Relaxed structures from a DFT study of CHC(C)CHCHC adsorbed on Si-terminated NiSi2(111)

They can include metastable forms and reference structures, such as a clean host or a free molecule. Learned potentials proposed many of the starting structures, and made any amorphous part.

A slab (C6H3Ni36Si72), relaxed in rev-vdW-DF2 with the first 54 atoms held:
117
Lattice="11.5344 0 0 -5.7672 9.9891 0 0 0 27.5" pbc="T T F"
Si 0 2.22 6
Si 3.845 2.22 6
Si 7.69 2.22 6
Si -1.922 5.55 6
Si 1.922 5.55 6
Si 5.767 5.55 6
Si -3.845 8.879 6
Si 0 8.879 6
Si 3.845 8.879 6
Ni 1.922 1.11 6.785
Ni 5.767 1.11 6.785
Ni 9.612 1.11 6.785
Ni 0 4.44 6.785
Ni 3.845 4.44 6.785
Ni 7.69 4.44 6.785
Ni -1.922 7.769 6.785
Ni 1.922 7.769 6.785
Ni 5.767 7.769 6.785
Si 0 0 7.57
Si 3.845 0 7.57
Si 7.69 0 7.57
Si -1.922 3.33 7.57
Si 1.922 3.33 7.57
Si 5.767 3.33 7.57
Si -3.845 6.659 7.57
Si 0 6.659 7.57
Si 3.845 6.659 7.57
Si 1.922 1.11 9.139
Si 5.767 1.11 9.139
Si 9.612 1.11 9.139
Si 0 4.44 9.139
Si 3.845 4.44 9.139
Si 7.69 4.44 9.139
Si -1.922 7.769 9.139
Si 1.922 7.769 9.139
Si 5.767 7.769 9.139
Ni 0 0 9.924
Ni 3.845 0 9.924
Ni 7.69 0 9.924
Ni -1.922 3.33 9.924
Ni 1.922 3.33 9.924
Ni 5.767 3.33 9.924
Ni -3.845 6.659 9.924
Ni 0 6.659 9.924
Ni 3.845 6.659 9.924
Si 0 2.22 10.709
Si 3.845 2.22 10.709
Si 7.69 2.22 10.709
Si -1.922 5.55 10.709
Si 1.922 5.55 10.709
Si 5.767 5.55 10.709
Si -3.845 8.879 10.709
Si 0 8.879 10.709
Si 3.845 8.879 10.709
Si -1.887 3.306 12.282
Si 1.962 3.319 12.272
Si 5.806 3.308 12.274
Si 0.024 6.643 12.278
Si -3.809 6.659 12.273
Si 3.869 6.65 12.273
Si -5.743 9.983 12.277
Si -1.893 9.984 12.274
Si 1.926 9.96 12.284
Ni 7.722 2.18 13.048
Ni 5.8 5.54 13.032
Ni 0.052 2.208 13.059
Ni 3.889 2.217 13.057
Ni -1.897 5.53 13.058
Ni 1.958 5.539 13.064
Ni -0.005 8.849 13.086
Ni -3.811 8.884 13.054
Ni 3.866 8.866 13.067
Si 7.719 4.398 13.835
Si 5.804 7.769 13.837
Si 1.99 1.11 13.872
Si 5.79 1.09 13.904
Si 9.652 1.098 13.855
Si 0.034 4.43 13.853
Si 3.882 4.428 13.869
Si -1.927 7.738 13.911
Si 1.939 7.758 13.864
Si 5.844 5.564 15.342
Si 0.067 2.193 15.427
Si 7.714 2.161 15.441
Si 2.01 5.539 15.445
Si -3.822 8.906 15.437
Si 3.941 2.226 15.486
Si -1.862 5.529 15.455
Si -0.045 8.816 15.484
Si 3.879 8.842 15.463
Ni 9.675 1.075 16.149
Ni 0.099 4.433 16.149
Ni 7.779 4.379 16.091
Ni 5.816 7.738 16.143
Ni 5.824 1.033 16.223
Ni 1.983 1.123 16.173
Ni 3.949 4.474 16.189
Ni 1.925 7.733 16.164
Ni -1.992 7.7 16.252
Si -1.789 3.298 16.837
Si 2.017 3.335 16.882
Si 0.008 6.644 16.936
Si 3.874 6.69 16.947
Si -1.903 9.944 16.947
Si 1.952 9.884 16.907
Si -5.692 9.959 16.914
Si 7.612 6.587 17.077
Si 5.796 4.01 17.392
C 6.407 2.297 17.614
C 7.211 5.053 18.066
C 8.139 0.807 18.444
C 7.443 2.036 18.556
H 8.918 0.526 19.159
C 7.915 4.429 19.176
C 7.976 3.078 19.427
H 8.471 5.084 19.858
H 8.582 2.745 20.274
